Relaxed surfaces of In3Rh3Bi4 (Im-3m)

Miller indices refer to the conventional cell with roughly a = 9.7 Å. A slab's termination, or an adsorbate's site, needn't be the most stable one. Unless it was free, the lattice is the bulk crystal's, which may come from another functional.

A (111) slab (32 Bi, 24 In and 24 Rh atoms), relaxed in r2SCAN+rVV10:
80
Lattice="13.7045 0 0 6.8522 11.8684 0 0 0 25.5222" pbc="T T F"
Bi 0 0 7.476
Bi 13.704 5.943 7.603
Bi 11.999 8.897 7.603
Bi 15.41 8.897 7.603
Rh 2.406 1.389 8.393
Rh 11.298 1.389 8.393
Rh 6.852 9.09 8.393
In 5.069 0.74 8.744
In 8.635 0.74 8.744
In 3.176 4.02 8.744
In 10.529 4.02 8.744
In 4.959 7.108 8.744
In 8.746 7.108 8.744
Bi 13.704 2.909 8.884
Bi 9.371 10.414 8.884
Bi 18.038 10.414 8.884
Rh 11.419 6.593 9.308
Rh 15.99 6.593 9.308
Rh 13.704 10.552 9.308
Bi 6.852 3.956 9.455
Bi 13.704 7.912 10.038
Rh 6.852 1.152 10.889
Rh 4.424 5.358 10.889
Rh 9.28 5.358 10.889
Bi 2.242 1.294 10.97
Bi 11.463 1.294 10.97
Bi 6.852 9.28 10.97
In 12.043 4.96 11.431
In 15.366 4.96 11.431
In 10.317 7.949 11.431
In 17.092 7.949 11.431
In 11.978 10.828 11.431
In 15.431 10.828 11.431
Bi 4.75 2.743 11.722
Bi 8.954 2.743 11.722
Bi 6.852 6.383 11.722
Rh 13.704 2.762 11.804
Rh 9.245 10.487 11.804
Rh 18.164 10.487 11.804
Bi 0 0 12.572
Bi 13.704 7.912 12.95
Rh 13.704 5.15 13.719
Rh 11.312 9.294 13.719
Rh 16.097 9.294 13.719
Bi 6.852 1.529 13.8
Bi 4.75 5.17 13.8
Bi 8.954 5.17 13.8
In 12.043 2.953 14.091
In 15.366 2.953 14.091
In 8.578 8.953 14.091
In 18.831 8.953 14.091
In 10.24 11.831 14.091
In 17.169 11.831 14.091
Rh 4.424 2.554 14.633
Rh 9.28 2.554 14.633
Bi 11.463 6.618 14.553
Bi 15.946 6.618 14.553
Rh 6.852 6.76 14.633
Bi 13.704 10.501 14.553
Bi 0 0 15.485
Bi 6.852 3.956 16.067
Rh 2.286 1.32 16.214
Rh 11.419 1.32 16.214
Rh 6.852 9.229 16.214
Bi 13.704 5.003 16.639
Bi 11.185 9.367 16.639
Bi 16.224 9.367 16.639
In 4.959 0.804 16.778
In 8.746 0.804 16.778
In 3.176 3.892 16.778
In 10.529 3.892 16.778
In 5.069 7.172 16.778
In 8.635 7.172 16.778
Rh 11.298 6.523 17.129
Rh 16.111 6.523 17.129
Rh 13.704 10.691 17.129
Bi 13.704 1.969 17.919
Bi 8.558 10.884 17.919
Bi 18.851 10.884 17.919
Bi 13.704 7.912 18.047

A (111) slab (32 Bi, 24 In and 24 Rh atoms), relaxed in r2SCAN+rVV10 with the first 22 atoms held:
80
Lattice="13.7045 0 0 6.8522 11.8684 0 0 0 25.6497" pbc="T T F"
Bi 13.704 7.912 11.362
Bi 6.852 3.956 11.49
Rh 6.852 1.197 12.272
Bi 2.232 1.289 12.337
Bi 11.472 1.289 12.337
Rh 4.463 5.336 12.272
Rh 9.242 5.336 12.272
Bi 6.852 9.291 12.337
In 11.991 4.945 12.825
In 15.418 4.945 12.825
In 10.278 7.912 12.825
In 17.131 7.912 12.825
In 11.991 10.879 12.825
In 15.418 10.879 12.825
Bi 4.62 2.667 13.312
Bi 9.084 2.667 13.312
Bi 6.852 6.533 13.312
Rh 13.704 2.759 13.377
Rh 9.242 10.489 13.377
Rh 18.167 10.489 13.377
Bi 0 0 14.16
Bi 13.704 7.912 14.287
Bi 6.852 3.956 6.644
In 3.059 1.766 7.215
In 10.646 1.766 7.215
In 6.852 8.336 7.215
Bi 6.853 0.841 7.691
Bi 4.154 5.513 7.691
Bi 9.55 5.514 7.691
Rh 5.028 2.903 8.384
Rh 8.677 2.903 8.384
Rh 6.852 6.063 8.384
Bi 0 0 8.703
Bi 13.704 5.835 9.03
Bi 11.906 8.951 9.03
Bi 15.503 8.951 9.03
Rh 2.339 1.35 9.72
Rh 11.365 1.351 9.72
Rh 6.852 9.167 9.72
In 5.096 0.878 10.166
In 8.609 0.878 10.166
In 3.309 3.974 10.166
In 10.396 3.974 10.166
In 5.065 7.016 10.166
In 8.639 7.016 10.166
Bi 13.705 2.907 10.347
Bi 9.369 10.415 10.347
Bi 18.039 10.415 10.347
Rh 11.39 6.576 10.611
Rh 16.019 6.576 10.611
Rh 13.705 10.585 10.611
Rh 13.704 5.239 15.038
Rh 11.39 9.249 15.038
Rh 16.019 9.249 15.038
Bi 6.852 1.049 15.303
Bi 4.335 5.41 15.303
Bi 9.37 5.409 15.303
In 11.948 3.078 15.484
In 15.46 3.078 15.484
In 8.64 8.809 15.484
In 18.77 8.808 15.484
In 10.396 11.851 15.484
In 17.013 11.85 15.484
Rh 4.513 2.606 15.929
Rh 9.191 2.605 15.929
Rh 6.852 6.657 15.929
Bi 11.906 6.874 16.619
Bi 15.503 6.874 16.619
Bi 13.705 9.989 16.619
Bi 6.852 3.956 16.946
Rh 1.824 1.054 17.266
Rh 11.88 1.053 17.266
Rh 6.852 9.762 17.266
Bi 13.704 3.115 17.959
Bi 9.55 10.311 17.959
Bi 17.859 10.31 17.959
In 3.793 2.19 18.435
In 9.911 2.19 18.435
In 6.853 7.488 18.435
Bi 0 0 19.005

A (211) slab (24 Bi, 18 In and 18 Rh atoms), relaxed in r2SCAN+rVV10 with the first 20 atoms held:
60
Lattice="8.3922 0 0 0 13.7045 0 0 0 25.3394" pbc="T T F"
Bi 2.861 0 11.186
Bi 8.329 0 11.186
In 1.399 3.426 11.186
In 1.399 10.278 11.186
In 4.196 5.139 12.175
In 4.196 8.565 12.175
Rh 6.441 6.852 12.383
Bi 6.506 2.232 12.475
Bi 6.506 11.472 12.475
Rh 3.644 2.39 12.566
Bi 0.911 6.852 12.565
Rh 3.644 11.315 12.566
Bi 4.684 0 13.763
Rh 1.951 4.463 13.763
Rh 1.951 9.242 13.763
Rh 7.546 0 13.945
Bi 7.481 4.62 13.854
Bi 7.481 9.084 13.854
In 1.399 1.713 14.153
In 1.399 11.991 14.153
Bi 0.841 6.852 6.974
Bi 6.148 6.852 7.449
In 7.074 3.637 7.472
In 7.074 10.067 7.472
Bi 3.563 4.897 7.889
Bi 3.563 8.808 7.889
Bi 6.439 0 8.412
In 1.501 1.826 8.44
In 1.501 11.879 8.44
Rh 3.539 0 8.685
Rh 0.883 4.559 8.823
Rh 0.883 9.145 8.823
Bi 4.631 2.469 9.664
Bi 4.631 11.236 9.664
Rh 7.57 2.383 9.925
Bi 1.997 6.852 9.855
Rh 4.718 6.852 9.874
Rh 7.57 11.322 9.925
In 6.968 5.172 10.254
In 6.968 8.533 10.254
In 4.193 3.434 14.967
Bi 2.717 6.852 15.013
In 4.193 10.27 14.967
Bi 5.701 6.852 15.199
Rh 1.036 0 16.236
In 7.14 1.718 16.301
In 7.14 11.986 16.301
Rh 6.482 4.506 16.376
Rh 6.482 9.199 16.376
Bi 0.989 4.392 16.588
Bi 0.989 9.312 16.588
Bi 4.004 0 16.734
Rh 4.656 2.511 17.284
Rh 4.656 11.193 17.284
Rh 2.041 6.852 17.519
In 4.147 5.115 17.802
Bi 7.563 6.852 17.845
In 4.147 8.59 17.802
Bi 2.02 1.878 18.122
Bi 2.02 11.826 18.122

A (110) slab (16 Bi, 12 In and 12 Rh atoms), relaxed in r2SCAN+rVV10 with the first 14 atoms held:
40
Lattice="8.3922 0 0 -2.7974 7.9123 0 0 0 28.1645" pbc="T T F"
Rh 0.846 1.197 12.369
Bi 3.709 1.379 12.369
Bi 0.064 3.956 12.369
Bi 5.531 3.956 12.369
Bi 1.886 6.533 12.369
Rh 4.748 6.715 12.369
In 6.994 0.989 14.082
In -1.399 6.923 14.082
Bi 1.886 2.667 14.601
Bi 3.709 5.245 14.601
Rh 4.748 2.577 14.759
Rh 0.846 5.336 14.759
In 4.196 0 15.795
In -1.399 3.956 15.795
Bi 0.926 1.163 7.283
Bi 4.807 6.651 7.283
In 4.548 2.718 7.392
Rh 6.637 1.241 8.242
Rh -0.989 6.633 8.326
In -1.201 3.936 8.851
In 1.484 7.732 8.851
Bi 1.845 2.595 9.898
Bi 3.763 5.308 9.898
Rh 4.831 2.518 10.122
Rh 0.827 5.35 10.135
In 7.035 0.96 10.771
In -1.442 6.954 10.785
Bi 0.882 1.258 16.938
Rh 6.493 1.343 16.911
Rh -0.907 6.575 16.895
Bi 4.702 6.661 16.938
In 4.332 2.871 17.509
In 1.248 5.052 17.517
Rh 1.971 2.809 18.843
Rh 3.604 5.117 18.843
Bi 2.613 0.115 19.334
Bi -0.769 2.518 19.339
Bi 6.357 5.41 19.334
Bi 2.965 7.798 19.339
In 2.973 3.832 21.027

A (332) slab (40 Bi, 30 In and 30 Rh atoms), relaxed in r2SCAN+rVV10 with the first 40 atoms held:
100
Lattice="13.7045 0 0 0 16.0699 0 0 0 24.9937" pbc="T T F"
In 1.713 6.574 10.533
In 11.991 6.574 10.533
Rh 6.852 2.787 10.641
Bi 6.852 13.624 10.642
Bi 2.232 2.889 10.689
Bi 11.472 2.889 10.689
Bi 6.852 8.223 10.736
Bi 4.62 4.416 11.409
Bi 9.084 4.416 11.409
Bi 0 15.151 11.362
Rh 0 4.518 11.457
Bi 0 9.75 11.456
In 5.139 0.73 11.566
In 8.565 0.73 11.566
Rh 2.39 11.245 11.987
Rh 11.315 11.245 11.987
In 3.426 13.879 12.082
In 10.278 13.879 12.082
Rh 2.39 0.442 12.178
Rh 11.315 0.442 12.178
In 5.139 10.957 12.599
In 8.565 10.957 12.599
Bi 0 1.937 12.708
Rh 0 7.17 12.707
Bi 4.62 7.271 12.755
Bi 9.084 7.271 12.755
Bi 0 12.606 12.802
Bi 6.852 3.464 13.428
Bi 2.232 8.799 13.475
Bi 11.472 8.799 13.475
Rh 6.852 8.9 13.523
Bi 6.852 14.133 13.522
In 1.713 5.113 13.632
In 11.991 5.113 13.632
In 3.426 2.191 14.148
In 10.278 2.191 14.148
Rh 4.463 15.628 14.053
Rh 9.242 15.628 14.053
Rh 4.463 4.825 14.244
Rh 9.242 4.825 14.244
Bi 0 6.795 6.896
Bi 0 0.955 7.506
In 3.271 5.16 8.129
In 10.433 5.16 8.129
Bi 5.135 14.111 8.122
Bi 8.57 14.111 8.122
Rh 2.412 2.509 8.158
Rh 11.292 2.509 8.158
Bi 0 9.413 8.316
Rh 2.196 7.697 8.351
Rh 11.508 7.697 8.351
Bi 0 4.074 8.475
In 5.065 1.98 8.621
In 8.64 1.98 8.621
Bi 6.852 11.126 8.814
Rh 0 14.512 8.868
Bi 6.852 5.351 9.059
Bi 2.548 15.855 9.198
Bi 11.156 15.855 9.198
Rh 6.852 0.042 9.502
In 1.834 12.564 9.581
In 11.871 12.564 9.581
In 3.534 9.554 9.845
In 10.17 9.554 9.845
Rh 4.477 6.793 10.046
Rh 9.227 6.793 10.046
Rh 4.541 12.152 10.203
Rh 9.163 12.152 10.203
In 1.752 15.417 14.583
In 11.953 15.417 14.583
Bi 6.852 0.847 14.749
Rh 6.852 11.564 14.656
Bi 2.394 11.815 14.979
Bi 11.31 11.815 14.979
Bi 6.852 6.408 15.17
Rh 0 13.379 15.428
Bi 0 2.606 15.51
In 5.041 9.648 15.538
In 8.663 9.648 15.538
Bi 0 7.562 15.73
Rh 2.293 3.953 16.011
Rh 11.411 3.953 16.011
Rh 2.373 9.171 16.03
Rh 11.332 9.171 16.03
Bi 4.988 13.317 15.969
Bi 8.716 13.317 15.969
In 3.203 6.555 16.105
In 10.502 6.555 16.105
Rh 0 0.105 16.538
In 4.967 3.564 16.616
In 8.738 3.564 16.616
Bi 4.494 0.261 16.918
Bi 9.211 0.261 16.918
Bi 0 10.654 16.875
Rh 6.852 1.792 17.153
In 1.724 14.233 17.47
In 11.981 14.233 17.47
Bi 0 4.9 17.575
Bi 1.85 1.835 17.909
Bi 11.855 1.835 17.909
